Relaxed structures from a DFT study of these cases:
- the reaction Ni* + pyridine(g) → Ni(py)* (py = pyridine) at the added Ni atom (originally bonded to 4 Cl) on NiCl2(10-14) with one added NiCl2 unit
- the etch reaction NiCl2(s) + pyridine(g) → NiCl2(py)(g) (py = pyridine) of bulk NiCl2 (R-3m)
- the reaction Ni* + 2 Cl* + pyridine(g) → NiCl2(py)(g) (py = pyridine) at the added Ni atom (originally bonded to 4 Cl) on NiCl2(10-14) with one added NiCl2 unit
- the added Ni atom (originally bonded to 4 Cl) carrying 1 py (py = pyridine) on NiCl2(10-14) with one added NiCl2 unit
- the reaction Ni* + 2 Cl* → NiCl2(g) at the added Ni atom (originally bonded to 4 Cl) on NiCl2(10-14) with one added NiCl2 unit
- the reaction Ni(py)* + 2 Cl* → NiCl2(py)(g) (py = pyridine) at the added Ni atom (originally bonded to 4 Cl) on NiCl2(10-14) with one added NiCl2 unit

They can include metastable forms and reference structures, such as a clean host or a free molecule. Learned potentials proposed many of the starting structures, and made any amorphous part.

A slab (C5Cl50H5NNi25, net moment 50 μB), relaxed in r2SCAN+rVV10 with the first 18 atoms held:
86
Lattice="12.4831 0 0 -4.6805 11.5724 0 0 0 30" pbc="T T F"
Cl 9.55 1.821 6
Cl 6.689 3.749 6
Cl 3.828 5.678 6
Cl 0.968 7.607 6
Cl -1.893 9.536 6
Cl 7.73 11.464 6
Cl 4.924 1.132 6.312
Cl 2.064 3.06 6.312
Cl -0.797 4.989 6.312
Cl 8.825 6.918 6.312
Cl 5.965 8.847 6.312
Cl 3.104 10.775 6.312
Ni 7.295 1.563 6.384
Ni 4.435 3.492 6.384
Ni 1.574 5.42 6.384
Ni -1.287 7.349 6.384
Ni 8.336 9.278 6.384
Ni 5.475 11.207 6.384
Cl 2.52 0.643 8.735
Ni 4.871 1.05 8.707
Cl 7.229 1.461 8.702
Ni 1.999 2.974 8.711
Cl 4.365 3.386 8.7
Ni -0.867 4.897 8.734
Cl 1.494 5.312 8.7
Ni 8.764 6.82 8.736
Cl -1.362 7.237 8.705
Cl 3.553 8.364 8.746
Ni 5.909 8.753 8.718
Cl 8.266 9.163 8.702
Cl 0.695 10.289 8.738
Ni 3.05 10.694 8.709
Cl 5.407 11.099 8.701
Cl -0.355 2.574 8.76
Cl 9.271 4.497 8.794
Cl 6.418 6.424 8.77
Cl 0.142 0.157 11.133
Ni 2.481 0.582 11.116
Cl 4.827 0.977 11.092
Cl 1.967 2.905 11.092
Cl -0.898 4.834 11.13
Cl 3.994 5.978 11.14
Cl 8.715 6.768 11.136
Ni 3.51 8.304 11.13
Cl 5.857 8.695 11.107
Ni 0.653 10.225 11.114
Cl 2.999 10.626 11.097
Ni -0.385 2.505 11.154
Ni 9.223 4.426 11.212
Ni 6.366 6.361 11.169
Cl 1.145 7.886 11.162
Cl -1.702 9.806 11.165
Cl 9.757 2.098 11.254
Cl 6.871 4.038 11.262
Ni 0.065 0.04 13.442
Ni 3.901 5.845 13.445
Cl 2.442 0.497 13.534
Ni 1.083 7.792 13.476
Ni -1.756 9.722 13.478
Cl 0.612 10.164 13.526
Cl -0.358 2.391 13.556
Cl 9.167 4.346 13.593
Cl 6.241 6.321 13.577
Cl 3.43 8.224 13.559
Cl 7.367 1.615 13.704
Ni 9.763 1.99 13.659
Cl 4.431 3.629 13.657
Ni 6.754 3.983 13.683
Cl 5.626 11.284 13.687
Cl 1.656 5.606 13.882
Cl -1.151 7.554 13.949
Cl 8.489 9.449 13.913
Ni 7.602 1.872 15.978
Cl 9.798 2.01 16.081
Cl 6.701 3.922 16.074
H 4.636 2.005 16.151
C 4.856 0.978 16.42
N 6.155 0.649 16.479
H 2.823 0.358 16.613
C 3.858 0.051 16.673
H 2.88 10.733 16.778
C 1.818 10.954 16.77
C 0.875 9.976 17.027
C -0.471 10.316 16.981
H 1.196 8.967 17.248
H -1.233 9.569 17.169

A slab (C5Cl50H5NNi25, net moment 50 μB), relaxed in r2SCAN+rVV10 with the first 18 atoms held:
86
Lattice="12.4831 0 0 -4.6805 11.5724 0 0 0 30" pbc="T T F"
Cl 9.55 1.821 6
Cl 6.689 3.749 6
Cl 3.828 5.678 6
Cl 0.968 7.607 6
Cl -1.893 9.536 6
Cl 7.73 11.464 6
Cl 4.924 1.132 6.312
Cl 2.064 3.06 6.312
Cl -0.797 4.989 6.312
Cl 8.825 6.918 6.312
Cl 5.965 8.847 6.312
Cl 3.104 10.775 6.312
Ni 7.295 1.563 6.384
Ni 4.435 3.492 6.384
Ni 1.574 5.42 6.384
Ni -1.287 7.349 6.384
Ni 8.336 9.278 6.384
Ni 5.475 11.207 6.384
Cl 2.523 0.649 8.742
Ni 4.873 1.055 8.717
Cl 7.23 1.467 8.704
Ni 2.001 2.972 8.716
Cl 4.368 3.392 8.701
Ni -0.865 4.891 8.723
Cl 1.493 5.309 8.701
Ni 8.761 6.819 8.722
Cl -1.366 7.231 8.701
Cl 3.557 8.367 8.743
Ni 5.906 8.756 8.716
Cl 8.263 9.163 8.7
Cl 0.702 10.297 8.746
Ni 3.052 10.699 8.717
Cl 5.407 11.106 8.702
Cl -0.359 2.568 8.767
Cl 9.264 4.481 8.775
Cl 6.418 6.416 8.765
Ni 2.484 0.585 11.13
Cl 4.83 0.984 11.106
Cl 1.972 2.907 11.094
Ni 9.223 4.423 11.146
Cl -0.91 4.835 11.119
Cl 8.728 6.758 11.116
Cl 1.151 7.891 11.144
Ni 3.511 8.307 11.13
Cl 5.86 8.701 11.094
Cl -1.7 9.816 11.144
Ni 0.658 10.233 11.129
Cl 3.003 10.631 11.107
Cl 0.139 0.155 11.151
Ni -0.388 2.5 11.161
Cl 3.991 5.972 11.152
Ni 6.365 6.365 11.161
Cl 9.739 2.128 11.328
Cl 6.901 4.045 11.323
Ni 0.079 0.042 13.467
Cl -0.322 2.407 13.533
Ni 3.91 5.874 13.465
Cl 6.256 6.39 13.532
Ni 1.078 7.791 13.454
Cl 3.426 8.232 13.549
Ni -1.764 9.71 13.455
Cl 2.445 0.477 13.551
Cl 0.593 10.139 13.553
Cl 9.276 4.508 13.709
Ni 9.786 1.99 13.767
Cl 4.466 3.691 13.796
Ni 6.763 4.039 13.77
Cl -1.182 7.509 13.78
Cl 5.653 11.302 13.792
Cl 1.652 5.617 13.915
Cl 8.489 9.425 13.912
Cl 7.46 1.817 13.955
Ni 8.952 4.024 15.989
Cl 10.173 2.195 16.151
Cl 6.804 4.483 16.161
H -0.725 4.475 16.573
N 10.003 5.558 16.623
H 8.345 6.786 16.645
C -1.151 5.451 16.772
C 9.414 6.75 16.812
C -0.369 6.528 17.149
H 0.7 6.396 17.249
C -2.348 7.869 17.19
H -2.863 8.81 17.323
C -0.977 7.756 17.369
H -0.387 8.617 17.658

A slab (C5Cl50H5NNi25, net moment 50 μB), relaxed in r2SCAN+rVV10 with the first 18 atoms held:
86
Lattice="12.4831 0 0 -4.6805 11.5724 0 0 0 30" pbc="T T F"
Cl 9.55 1.821 6
Cl 6.689 3.749 6
Cl 3.828 5.678 6
Cl 0.968 7.607 6
Cl -1.893 9.536 6
Cl 7.73 11.464 6
Cl 4.924 1.132 6.312
Cl 2.064 3.06 6.312
Cl -0.797 4.989 6.312
Cl 8.825 6.918 6.312
Cl 5.965 8.847 6.312
Cl 3.104 10.775 6.312
Ni 7.295 1.563 6.384
Ni 4.435 3.492 6.384
Ni 1.574 5.42 6.384
Ni -1.287 7.349 6.384
Ni 8.336 9.278 6.384
Ni 5.475 11.207 6.384
Cl 2.517 0.641 8.736
Ni 4.869 1.046 8.714
Cl 7.226 1.458 8.702
Ni 1.997 2.971 8.715
Cl 4.36 3.384 8.699
Ni -0.862 4.898 8.728
Cl 1.498 5.311 8.702
Ni 8.763 6.822 8.722
Cl -1.361 7.239 8.701
Ni 5.904 8.759 8.718
Cl 8.262 9.167 8.7
Ni 3.05 10.69 8.719
Cl 5.404 11.101 8.702
Cl -0.356 2.573 8.762
Cl 9.275 4.495 8.772
Cl 6.41 6.433 8.756
Cl 3.554 8.359 8.756
Cl 0.702 10.288 8.75
Cl 0.121 0.158 11.147
Ni 2.477 0.575 11.116
Cl 4.821 0.98 11.101
Cl 1.964 2.898 11.099
Cl -0.901 4.839 11.122
Ni 6.368 6.37 11.15
Cl 8.718 6.767 11.108
Ni 3.51 8.296 11.148
Cl 5.857 8.697 11.109
Cl -1.686 9.806 11.141
Ni 0.662 10.227 11.138
Cl 3.006 10.624 11.111
Ni -0.403 2.504 11.155
Cl 6.859 4.041 11.164
Ni 9.228 4.432 11.176
Cl 4.005 5.958 11.182
Cl 1.153 7.883 11.18
Cl 9.736 2.106 11.274
Ni -1.754 9.694 13.45
Ni 0.102 0.062 13.466
Cl 2.443 0.477 13.534
Cl -0.385 2.401 13.533
Ni 6.787 3.929 13.479
Ni 3.945 5.87 13.503
Ni 1.098 7.792 13.5
Cl 9.14 4.414 13.573
Cl 6.3 6.296 13.563
Cl 3.456 8.227 13.561
Cl 0.602 10.147 13.559
Ni 9.66 2.076 13.719
Cl 8.458 9.409 13.715
Cl 7.346 1.733 13.762
Cl 5.622 11.293 13.832
Cl 4.528 3.68 13.9
Cl 1.691 5.608 13.906
Cl -1.157 7.527 13.906
Cl 9.825 2.09 16.067
Ni 5.825 11.505 16.158
H -0.045 2.214 16.362
N -0.008 0.154 16.475
C 0.589 1.359 16.558
H 7.996 9.684 16.666
C -3.957 10.624 16.727
C 1.929 1.5 16.868
H 2.365 2.489 16.9
C -2.612 10.693 17.045
C 2.686 0.362 17.109
Cl 5.254 9.654 17.071
H -2.066 9.778 17.237
H 3.741 0.443 17.341

A slab (C5Cl50H5NNi25, net moment 50 μB), relaxed in r2SCAN+rVV10 with the first 18 atoms held:
86
Lattice="12.4831 0 0 -4.6805 11.5724 0 0 0 30" pbc="T T F"
Cl 9.55 1.821 6
Cl 6.689 3.749 6
Cl 3.828 5.678 6
Cl 0.968 7.607 6
Cl -1.893 9.536 6
Cl 7.73 11.464 6
Cl 4.924 1.132 6.312
Cl 2.064 3.06 6.312
Cl -0.797 4.989 6.312
Cl 8.825 6.918 6.312
Cl 5.965 8.847 6.312
Cl 3.104 10.775 6.312
Ni 7.295 1.563 6.384
Ni 4.435 3.492 6.384
Ni 1.574 5.42 6.384
Ni -1.287 7.349 6.384
Ni 8.336 9.278 6.384
Ni 5.475 11.207 6.384
Cl 2.52 0.644 8.746
Ni 4.868 1.05 8.71
Cl 7.224 1.461 8.701
Ni 1.998 2.973 8.718
Cl 4.362 3.387 8.701
Ni -0.865 4.896 8.736
Cl 1.496 5.311 8.701
Ni 8.766 6.82 8.733
Cl -1.362 7.236 8.704
Cl 3.551 8.364 8.735
Ni 5.908 8.756 8.711
Cl 8.266 9.164 8.7
Cl 0.694 10.289 8.738
Ni 3.048 10.695 8.707
Cl 5.405 11.103 8.7
Cl -0.354 2.572 8.77
Cl 9.274 4.496 8.794
Cl 6.421 6.423 8.76
Cl 0.144 0.158 11.143
Ni 2.481 0.582 11.131
Cl 4.826 0.977 11.098
Cl 1.964 2.904 11.106
Cl -0.895 4.834 11.136
Cl 3.994 5.977 11.134
Cl 8.72 6.768 11.131
Ni 3.51 8.304 11.114
Cl 5.857 8.7 11.092
Ni 0.654 10.226 11.116
Cl 2.997 10.628 11.094
Ni -0.389 2.502 11.169
Ni 9.227 4.425 11.211
Ni 6.368 6.37 11.154
Cl 1.144 7.887 11.165
Cl -1.699 9.806 11.165
Cl 9.751 2.099 11.265
Cl 6.87 4.048 11.253
Ni 0.057 0.026 13.448
Ni 3.913 5.858 13.439
Ni 1.091 7.804 13.48
Cl 3.448 8.237 13.53
Ni -1.764 9.713 13.478
Cl 0.613 10.164 13.53
Cl 2.439 0.479 13.56
Cl -0.378 2.375 13.576
Cl 9.173 4.348 13.59
Cl 6.254 6.349 13.557
Cl 7.32 1.654 13.71
Ni 9.745 1.977 13.686
Cl 4.452 3.655 13.688
Ni 6.766 4.013 13.661
Cl 5.607 11.261 13.667
Cl 1.673 5.629 13.919
Cl -1.145 7.554 13.947
Cl 8.478 9.426 13.883
Ni 7.468 1.955 15.985
Cl 9.709 1.926 16.074
Cl 6.78 4.045 16.081
H 4.105 10.876 16.144
C 3.08 10.657 16.418
N 6.93 0.136 16.485
H 3.347 8.548 16.604
C 2.644 9.367 16.671
H 5 0.81 16.802
C 0.956 11.503 16.786
C 1.31 9.153 16.987
C 0.45 10.243 17.043
H 0.94 8.152 17.175
H -0.601 10.123 17.273

A molecule (C5Cl2H5NNi, net moment 2 μB), relaxed in r2SCAN+rVV10:
14
C5Cl2H5NNi
Ni 0.362 -2.062 -1.745
Cl 0.844 -1.153 -3.596
Cl 0.022 -3.821 -0.614
N 0.098 -0.559 -0.473
C -0.242 -0.797 0.805
C -0.433 0.225 1.717
C -0.269 1.538 1.302
C 0.083 1.783 -0.018
C 0.258 0.712 -0.876
H -0.355 -1.84 1.071
H -0.707 -0.016 2.735
H -0.413 2.358 1.995
H 0.222 2.789 -0.388
H 0.531 0.842 -1.915

A molecule (C5Cl2H5NNi), relaxed in r2SCAN+rVV10:
14
C5Cl2H5NNi
Ni 0.814 -1.113 2.199
Cl -0.342 -0.078 3.592
Cl 2.204 -2.468 1.436
N 0.251 -0.342 0.678
C -1.067 -0.224 0.431
C -1.527 0.359 -0.735
C -0.616 0.84 -1.663
C 0.739 0.717 -1.393
C 1.146 0.117 -0.216
H -1.729 -0.596 1.197
H -2.594 0.435 -0.896
H -0.955 1.303 -2.581
H 1.49 1.072 -2.086
H 2.186 -0.024 0.037
